Relaxed crystal structures

Co3Ga2Al (P4/mmm), relaxed in r2SCAN:
{"group": "P4/mmm", "cell": {"a": 2.817, "c": 8.749}, "sites": [["Al", "1a", 0, 0, 0], ["Ga", "2g", 0, 0, 0.3317], ["Co", "2h", 0.5, 0.5, 0.1659], ["Co", "1d", 0.5, 0.5, 0.5]]}

Ni3BeGa2 (P4/mmm), relaxed in r2SCAN:
{"group": "P4/mmm", "cell": {"a": 2.715, "c": 8.857}, "sites": [["Be", "1a", 0, 0, 0], ["Ga", "2g", 0, 0, 0.3197], ["Ni", "2h", 0.5, 0.5, 0.1427], ["Ni", "1d", 0.5, 0.5, 0.5]]}

Ru3Ga2Al (P4/mmm), relaxed in r2SCAN:
{"group": "P4/mmm", "cell": {"a": 2.994, "c": 8.973}, "sites": [["Al", "1a", 0, 0, 0], ["Ga", "2g", 0, 0, 0.3324], ["Ru", "2h", 0.5, 0.5, 0.1665], ["Ru", "1d", 0.5, 0.5, 0.5]]}

Co3BeGa2 (P4/mmm), relaxed in r2SCAN:
{"group": "P4/mmm", "cell": {"a": 2.764, "c": 8.274}, "sites": [["Be", "1a", 0, 0, 0], ["Ga", "2g", 0, 0, 0.3207], ["Co", "2h", 0.5, 0.5, 0.1489], ["Co", "1d", 0.5, 0.5, 0.5]]}

CoRu2Ga2Al (P4/mmm), relaxed in r2SCAN:
{"group": "P4/mmm", "cell": {"a": 2.964, "c": 8.785}, "sites": [["Al", "1a", 0, 0, 0], ["Ga", "2g", 0, 0, 0.3409], ["Ru", "2h", 0.5, 0.5, 0.1736], ["Co", "1d", 0.5, 0.5, 0.5]]}
